Relaxed surfaces of CaAg3Zn2V2O12 (Pn-3)

Miller indices refer to the conventional cell with roughly a = 7.5 Å. A slab's termination, or an adsorbate's site, needn't be the most stable one. Unless it was free, the lattice is the bulk crystal's, which may come from another functional.

A (110) slab (12 Ag, 4 Ca, 48 O, 8 V and 8 Zn atoms, net moment 3.4 μB), relaxed in r2SCAN with the first 32 atoms held:
80
Lattice="7.5186 0 0 0 10.6329 0 0 0 25.1791" pbc="T T F"
O 5.536 4.696 11.091
O 1.983 10.013 11.091
Zn 0 0 11.204
V 3.759 0 11.204
Ag 1.88 2.658 11.204
Ag 5.639 2.658 11.204
Zn 0 5.316 11.204
V 3.759 5.316 11.204
Ag 1.88 7.975 11.204
Ag 5.639 7.975 11.204
O 5.536 0.62 11.317
O 1.983 5.936 11.317
O 3.241 3.807 12.206
O 4.278 9.123 12.206
O 0.518 3.661 12.353
O 7 8.977 12.353
O 3.401 0.889 12.826
O 4.118 6.206 12.826
O 0.358 1.036 12.973
O 7.16 6.352 12.973
O 5.742 2.545 13.242
O 1.776 7.862 13.242
Ag 1.88 0 13.862
Ca 5.639 0 13.862
V 0 2.658 13.862
Zn 3.759 2.658 13.862
Ca 1.88 5.316 13.862
Ag 5.639 5.316 13.862
V 0 7.975 13.862
Zn 3.759 7.975 13.862
O 1.776 2.771 14.482
O 5.742 8.088 14.482
O 6.918 1.431 7.505
O 0.6 6.747 7.505
O 3.975 0.948 7.608
O 3.544 6.265 7.608
O 1.736 2.462 7.959
O 5.782 7.779 7.959
Ag 5.581 0.098 8.349
Ag 1.938 5.414 8.349
V 0.178 2.517 8.598
Zn 3.749 2.564 8.626
V 7.341 7.833 8.598
Zn 3.769 7.88 8.626
Ca 5.481 5.282 8.662
Ca 2.038 10.599 8.662
O 0.216 4.352 8.956
O 7.302 9.669 8.956
O 5.653 2.856 9.201
O 1.866 8.173 9.201
O 3.334 4.387 9.466
O 4.185 9.703 9.466
O 0.469 1.581 10.07
O 7.049 6.898 10.07
O 3.23 1.437 10.246
O 4.289 6.753 10.246
O 7.109 4.245 14.735
O 0.41 9.561 14.735
O 4.079 4.44 14.853
O 3.44 9.757 14.853
O 7.062 1.464 15.421
O 0.457 6.781 15.421
O 4.316 1.506 15.493
O 3.202 6.822 15.493
Ag 5.748 2.509 16.501
V 3.915 5.145 16.496
Zn 7.241 5.262 16.529
Ag 1.77 7.825 16.501
V 3.603 10.462 16.496
Zn 0.277 10.578 16.529
O 2.136 0.722 16.94
O 5.383 6.038 16.94
Ag 1.915 2.939 17.004
Ag 5.604 8.255 17.004
O 2.261 5.093 17.051
O 5.258 10.41 17.051
O 4.26 3.608 17.319
O 3.258 8.924 17.319
O 7.304 3.52 17.379
O 0.215 8.837 17.379

A (110) slab (12 Ag, 4 Ca, 48 O, 8 V and 8 Zn atoms, net moment 0.1 μB), relaxed in r2SCAN with the first 30 atoms held:
80
Lattice="7.5186 0 0 0 10.6329 0 0 0 25.6529" pbc="T T F"
O 1.983 4.696 11.565
O 5.536 10.013 11.565
Zn 0 0 11.678
V 3.759 0 11.678
Ag 1.88 2.658 11.678
Ag 5.639 2.658 11.678
Zn 0 5.316 11.678
V 3.759 5.316 11.678
Ag 1.88 7.975 11.678
Ag 5.639 7.975 11.678
O 1.983 0.62 11.791
O 5.536 5.936 11.791
O 4.278 3.807 12.68
O 3.241 9.123 12.68
O 7 3.661 12.826
O 0.518 8.977 12.826
O 4.118 0.889 13.3
O 3.401 6.206 13.3
O 7.16 1.036 13.446
O 0.358 6.352 13.446
O 1.776 2.545 13.716
O 5.742 7.862 13.716
Ca 1.88 0 14.336
Ag 5.639 0 14.336
V 0 2.658 14.336
Zn 3.759 2.658 14.336
Ag 1.88 5.316 14.336
Ca 5.639 5.316 14.336
V 0 7.975 14.336
Zn 3.759 7.975 14.336
O 0.64 3.773 7.603
O 4.004 6.27 8.125
O 3.469 0.952 8.157
O 0.367 1.138 8.211
O 7.023 6.626 8.152
O 5.746 2.645 8.435
O 1.737 7.885 8.481
V 7.454 2.813 8.737
Ca 1.898 5.244 8.949
Ag 1.89 0.086 8.977
Ag 5.585 5.416 8.959
Ca 5.725 0.243 9.13
Zn 3.778 2.597 9.082
V 0.195 7.859 9.149
Zn 3.791 7.905 9.106
O 1.86 2.875 9.688
O 5.683 8.199 9.666
O 0.259 9.653 9.712
O 7.134 4.418 9.902
O 4.12 4.46 10.027
O 3.367 9.757 10.053
O 6.994 1.656 10.649
O 0.52 6.948 10.629
O 3.21 6.833 10.741
O 4.305 1.498 10.753
O 5.85 2.902 14.926
O 1.62 8.135 14.955
O 7.09 9.593 15.197
O 4.129 9.707 15.327
O 0.467 4.333 15.379
O 3.456 4.447 15.377
O 0.393 1.514 15.836
O 6.894 6.86 15.838
O 3.367 1.437 15.989
O 4.184 6.882 16.01
V 3.908 0.016 16.827
Zn 0.574 5.731 16.777
V 3.622 5.203 17.037
Ag 5.624 7.88 16.999
Zn 7.41 10.543 16.972
Ag 1.553 2.625 17.16
Ag 5.689 2.808 17.259
O 5.437 0.561 17.428
O 2.108 10.399 17.378
O 5.226 4.978 17.498
O 2.11 6.364 17.635
Ag 2.022 8.413 17.61
O 7.397 8.783 17.825
O 4.051 8.932 17.839
O 2.851 4.016 17.952

A (100) slab (12 Ag, 4 Ca, 48 O, 8 V and 8 Zn atoms, net moment 2.5 μB), relaxed in r2SCAN with the first 36 atoms held:
80
Lattice="7.5186 0 0 0 7.5186 0 0 0 30.0573" pbc="T T F"
Zn 0 0 11.788
V 3.759 0 11.788
V 0 3.759 11.788
Zn 3.759 3.759 11.788
O 5.742 4.278 12.146
O 5.536 7 12.146
O 4.118 1.776 12.306
O 7.16 1.983 12.306
O 0.518 4.118 13.564
O 3.241 7.16 13.564
Ca 1.88 1.88 13.667
Ag 5.639 1.88 13.667
Ag 1.88 5.639 13.667
Ag 5.639 5.639 13.667
O 3.241 4.118 13.771
O 0.518 7.16 13.771
O 7.16 1.776 15.029
O 4.118 1.983 15.029
O 5.536 4.278 15.189
O 5.742 7 15.189
V 0 0 15.547
Zn 3.759 0 15.547
Zn 0 3.759 15.547
V 3.759 3.759 15.547
O 1.776 0.518 15.905
O 1.983 3.241 15.905
O 3.401 5.536 16.065
O 0.358 5.742 16.065
O 7 0.358 17.323
O 4.278 3.401 17.323
Ag 1.88 1.88 17.427
Ag 5.639 1.88 17.427
Ag 1.88 5.639 17.427
Ca 5.639 5.639 17.427
O 4.278 0.358 17.53
O 7 3.401 17.53
O 4.532 2.795 7.19
O 5.787 7.5 7.484
O 0.047 1.836 7.584
V 7.339 0.225 8.049
Zn 3.877 7.386 8.044
Zn 0.158 3.773 8.11
O 4.201 5.432 8.088
V 3.769 3.78 8.219
O 1.982 0.152 8.283
O 2.065 3.526 8.283
O 0.092 5.759 8.262
Ag 1.757 5.862 9.66
O 7.02 0.411 9.811
Ag 1.934 1.815 9.766
Ag 5.662 1.901 9.922
O 4.322 3.38 9.889
O 6.94 3.429 9.932
O 4.359 0.406 9.955
Ca 5.695 5.659 10.059
O 3.441 5.835 11.112
O 0.272 5.492 11.27
O 1.712 3.257 11.398
O 2.025 0.499 11.454
O 0.345 5.496 18.736
O 3.367 5.732 18.81
O 1.913 0.501 18.856
O 1.835 3.211 18.934
Zn 3.719 3.798 19.168
Zn 0.017 7.458 19.291
V 3.902 0.095 19.406
V 7.365 3.752 19.442
O 5.511 7.088 19.617
O 5.716 4.237 19.69
O 4.004 1.808 19.826
O 7.204 2.031 19.902
Ca 1.792 1.747 20.855
O 0.658 4.128 21.064
O 3.157 7.271 21.081
Ag 1.893 5.73 21.207
O 0.413 7.093 21.236
Ag 5.562 2.207 21.414
Ag 5.991 5.847 21.5
O 3.647 4.577 21.75
O 3.569 3.319 22.131

A (111) slab (18 Ag, 6 Ca, 72 O, 12 V and 12 Zn atoms, net moment 5.1 μB), relaxed in r2SCAN with the first 57 atoms held:
120
Lattice="10.6329 0 0 5.3165 9.2084 0 0 0 29.1279" pbc="T T F"
O 5.936 1.516 11.699
O 3.661 3.309 11.699
O 6.352 4.383 11.699
O 10.013 1.385 11.884
Ag 2.658 1.535 11.851
Ag 7.975 1.535 11.851
Ag 5.316 6.139 11.851
Ca 10.633 6.139 11.851
O 15.06 7.979 11.884
O 6.826 9.053 11.884
O 8.977 4.156 12.297
O 13.178 5.697 12.297
O 9.743 8.564 12.297
Zn 5.316 3.069 12.936
Zn 10.633 3.069 12.936
Zn 7.975 7.674 12.936
Zn 13.291 7.674 12.936
O 8.088 0.442 13.575
O 1.656 1.983 13.575
O 6.206 6.783 13.575
Ca 0 0 14.021
Ag 5.316 0 14.021
Ag 2.658 4.604 14.021
Ag 7.975 4.604 14.021
O 11.253 4.754 13.989
O 9.123 6.295 13.989
O 11.522 7.368 13.989
O 4.281 1.756 14.173
O 6.972 2.83 14.173
O 4.696 4.623 14.173
O 9.597 2.341 14.587
O 14.44 7.141 14.587
O 7.862 8.935 14.587
V 2.658 1.535 15.107
V 7.975 1.535 15.107
V 5.316 6.139 15.107
V 10.633 6.139 15.107
O 6.352 0.729 15.626
O 2.771 3.343 15.626
O 6.826 5.137 15.626
O 8.977 0.24 16.04
O 1.036 1.314 16.04
O 5.936 7.655 16.04
Ca 5.316 3.069 16.192
Ag 10.633 3.069 16.192
O 9.743 4.909 16.224
O 12.142 5.983 16.224
O 10.013 7.524 16.224
Ag 7.975 7.674 16.192
Ag 13.291 7.674 16.192
O 3.661 1.086 16.638
O 7.862 2.627 16.638
O 4.427 5.495 16.638
Zn 0 0 17.277
Zn 5.316 0 17.277
Zn 2.658 4.604 17.277
Zn 7.975 4.604 17.277
Ca 0 0 7.855
O 9.557 2.168 7.954
O 14.61 7.193 7.954
O 7.732 9.057 7.954
Zn 2.644 1.489 8.845
Zn 8.022 1.546 8.845
Zn 5.283 6.174 8.845
O 6.259 0.806 9.16
O 2.885 3.385 9.16
O 6.805 5.017 9.16
Ag 10.498 3.024 9.545
Ag 13.398 7.579 9.545
Ag 8.003 7.813 9.545
O 9.12 0.054 9.655
O 0.803 1.283 9.655
O 9.451 4.723 9.7
O 12.45 5.823 9.7
O 6.026 7.871 9.655
O 9.998 7.87 9.7
Ca 5.316 3.069 10.009
O 3.874 1.065 10.298
O 7.773 2.823 10.298
O 4.302 5.32 10.298
V 13.186 4.475 10.492
V 7.916 4.76 10.492
V 10.797 9.181 10.492
V 0 0 10.926
O 11.624 3.779 11.142
O 8.093 6.46 11.142
O 12.181 8.178 11.142
O 11.561 3.823 17.892
O 8.164 6.493 17.892
O 12.175 8.1 17.892
Ca 10.633 6.139 18.084
O 5.953 1.657 18.276
O 3.775 3.224 18.276
O 6.221 4.327 18.276
Ag 2.715 1.564 18.415
Ag 7.921 1.569 18.415
Ag 5.314 6.075 18.415
O 9.984 1.614 18.616
O 14.876 7.839 18.616
O 7.039 8.963 18.616
O 9.264 4.154 19.002
O 13.037 5.946 19.002
O 9.598 8.317 19.002
V 10.693 3.123 19.229
V 7.991 7.595 19.229
V 13.215 7.698 19.229
V 5.316 3.069 19.77
O 7.82 0.211 19.936
O 1.589 2.33 19.936
O 6.54 6.667 19.936
O 4.56 1.738 20.536
O 6.848 3.08 20.536
O 4.542 4.391 20.536
Ag 5.665 0.029 20.623
Ag 2.509 4.288 20.623
Ag 7.775 4.891 20.623
O 11.054 4.323 20.746
O 8.85 6.682 20.746
O 11.995 7.412 20.746
Zn 10.633 6.139 21.028
